Relaxed structures from a DFT study of TiCp adsorbed on Si-terminated C49-TiSi2(021) (axes a < c < b)

They can include metastable forms and reference structures, such as a clean host or a free molecule. Learned potentials proposed many of the starting structures, and made any amorphous part.

A slab (C5H5Si60Ti31), relaxed in rev-vdW-DF2 with the first 50 atoms held:
101
Lattice="11.7086 0 0 -1.6479 11.592 0 0 0 25" pbc="T T F"
Si 1.822 2.099 6
Si 10.859 4.418 6
Si 8.188 6.736 6
Si 5.517 9.055 6
Si 2.845 11.373 6
Si 8.806 2.053 6.371
Si 6.135 4.371 6.371
Si 3.464 6.689 6.371
Si 0.793 9.008 6.371
Si 9.83 11.326 6.371
Ti 7.108 0.096 7.026
Ti 4.437 2.414 7.026
Ti 1.766 4.732 7.026
Ti -0.906 7.051 7.026
Ti 8.132 9.369 7.026
Ti 11.299 2.226 7.299
Ti 8.627 4.544 7.299
Ti 5.956 6.863 7.299
Ti 3.285 9.181 7.299
Ti 0.614 11.499 7.299
Si 9.6 0.269 7.954
Si 6.929 2.587 7.954
Si 4.258 4.906 7.954
Si 1.586 7.224 7.954
Si -1.085 9.543 7.954
Si 4.876 0.222 8.325
Si 2.205 2.541 8.325
Si -0.466 4.859 8.325
Si 8.571 7.177 8.325
Si 5.9 9.496 8.325
Si 0.732 0.844 9.162
Si 9.77 3.162 9.162
Si 7.098 5.481 9.162
Si 4.427 7.799 9.162
Si 1.756 10.117 9.162
Si 7.717 0.797 9.533
Si 5.045 3.115 9.533
Si 2.374 5.434 9.533
Si -0.297 7.752 9.533
Si 8.74 10.07 9.533
Ti 3.347 1.158 10.188
Ti 0.676 3.477 10.188
Ti 9.713 5.795 10.188
Ti 7.042 8.114 10.188
Ti 4.371 10.432 10.188
Ti 10.209 0.97 10.46
Ti 7.538 3.289 10.46
Ti 4.866 5.607 10.46
Ti 2.195 7.926 10.46
Ti -0.476 10.244 10.46
Si 5.842 1.335 11.136
Si 3.181 3.649 11.128
Si 0.501 5.967 11.123
Si 9.532 8.29 11.124
Si 6.86 10.618 11.128
Si 1.155 1.314 11.516
Si 10.175 3.631 11.509
Si 7.505 5.949 11.509
Si 4.833 8.283 11.516
Si 2.169 10.594 11.531
Si 8.713 1.95 12.334
Si 6.047 4.264 12.334
Si 3.383 6.581 12.32
Si 0.694 8.894 12.321
Si 9.734 11.23 12.319
Si 3.924 1.814 12.811
Si 1.287 4.134 12.774
Si 10.308 6.48 12.753
Si 7.607 8.81 12.776
Si 4.939 11.096 12.81
Ti 11.264 2.178 13.336
Ti 5.913 6.821 13.337
Ti 8.593 4.505 13.36
Ti 3.215 9.116 13.376
Ti 0.559 11.421 13.376
Ti 6.462 2.049 13.611
Ti 3.797 4.363 13.603
Ti 1.173 6.651 13.55
Ti 10.115 9.054 13.552
Ti 7.48 11.327 13.603
Si -0.542 4.629 14.34
Si 8.357 7.07 14.343
Si 4.803 0.136 14.38
Si 2.118 2.446 14.364
Si 5.818 9.397 14.363
Si 3.557 6.773 14.644
Si 9.899 11.434 14.643
Si 8.901 2.155 14.654
Si 6.225 4.48 14.654
Si 0.78 8.994 14.666
Ti 10.632 6.85 15.406
H 9.809 4.702 17.416
H 0.716 5.372 17.431
C 10.209 5.714 17.425
C -0.121 6.066 17.441
C 9.447 6.915 17.426
H 8.362 6.983 17.446
C -0.032 7.479 17.449
C 10.355 8.011 17.429
H 10.086 9.064 17.429
H 0.889 8.056 17.479

A slab (C5H5Si60Ti31), relaxed in rev-vdW-DF2 with the first 50 atoms held:
101
Lattice="11.7086 0 0 -1.6479 11.592 0 0 0 25" pbc="T T F"
Si 1.822 2.099 6
Si 10.859 4.418 6
Si 8.188 6.736 6
Si 5.517 9.055 6
Si 2.845 11.373 6
Si 8.806 2.053 6.371
Si 6.135 4.371 6.371
Si 3.464 6.689 6.371
Si 0.793 9.008 6.371
Si 9.83 11.326 6.371
Ti 7.108 0.096 7.026
Ti 4.437 2.414 7.026
Ti 1.766 4.732 7.026
Ti -0.906 7.051 7.026
Ti 8.132 9.369 7.026
Ti 11.299 2.226 7.299
Ti 8.627 4.544 7.299
Ti 5.956 6.863 7.299
Ti 3.285 9.181 7.299
Ti 0.614 11.499 7.299
Si 9.6 0.269 7.954
Si 6.929 2.587 7.954
Si 4.258 4.906 7.954
Si 1.586 7.224 7.954
Si -1.085 9.543 7.954
Si 4.876 0.222 8.325
Si 2.205 2.541 8.325
Si -0.466 4.859 8.325
Si 8.571 7.177 8.325
Si 5.9 9.496 8.325
Si 0.732 0.844 9.162
Si 9.77 3.162 9.162
Si 7.098 5.481 9.162
Si 4.427 7.799 9.162
Si 1.756 10.117 9.162
Si 7.717 0.797 9.533
Si 5.045 3.115 9.533
Si 2.374 5.434 9.533
Si -0.297 7.752 9.533
Si 8.74 10.07 9.533
Ti 3.347 1.158 10.188
Ti 0.676 3.477 10.188
Ti 9.713 5.795 10.188
Ti 7.042 8.114 10.188
Ti 4.371 10.432 10.188
Ti 10.209 0.97 10.46
Ti 7.538 3.289 10.46
Ti 4.866 5.607 10.46
Ti 2.195 7.926 10.46
Ti -0.476 10.244 10.46
Si 5.842 1.335 11.136
Si 3.181 3.649 11.128
Si 0.501 5.967 11.123
Si 9.532 8.29 11.124
Si 6.86 10.618 11.128
Si 1.155 1.314 11.516
Si 10.175 3.631 11.509
Si 7.505 5.949 11.509
Si 4.833 8.283 11.516
Si 2.169 10.594 11.531
Si 8.713 1.95 12.333
Si 6.047 4.264 12.334
Si 3.383 6.581 12.32
Si 0.694 8.894 12.321
Si 9.734 11.23 12.319
Si 3.924 1.814 12.811
Si 1.287 4.134 12.775
Si 10.308 6.48 12.753
Si 7.607 8.81 12.776
Si 4.939 11.095 12.81
Ti 11.264 2.178 13.336
Ti 5.913 6.821 13.337
Ti 8.593 4.505 13.36
Ti 3.215 9.116 13.376
Ti 0.559 11.421 13.376
Ti 6.462 2.049 13.611
Ti 3.796 4.363 13.603
Ti 1.173 6.651 13.55
Ti 10.115 9.054 13.552
Ti 7.48 11.327 13.603
Si -0.542 4.63 14.341
Si 8.356 7.07 14.342
Si 4.803 0.136 14.38
Si 2.118 2.446 14.364
Si 5.818 9.396 14.363
Si 3.557 6.773 14.644
Si 9.899 11.434 14.643
Si 8.901 2.155 14.654
Si 6.225 4.48 14.654
Si 0.78 8.994 14.666
Ti 10.63 6.85 15.406
H 9.787 4.71 17.417
H 0.699 5.361 17.436
C 10.195 5.719 17.426
C -0.133 6.061 17.443
C 9.441 6.925 17.424
H 8.357 7.002 17.442
C -0.034 7.474 17.45
C 10.357 8.015 17.428
H 10.096 9.07 17.426
H 0.892 8.044 17.48
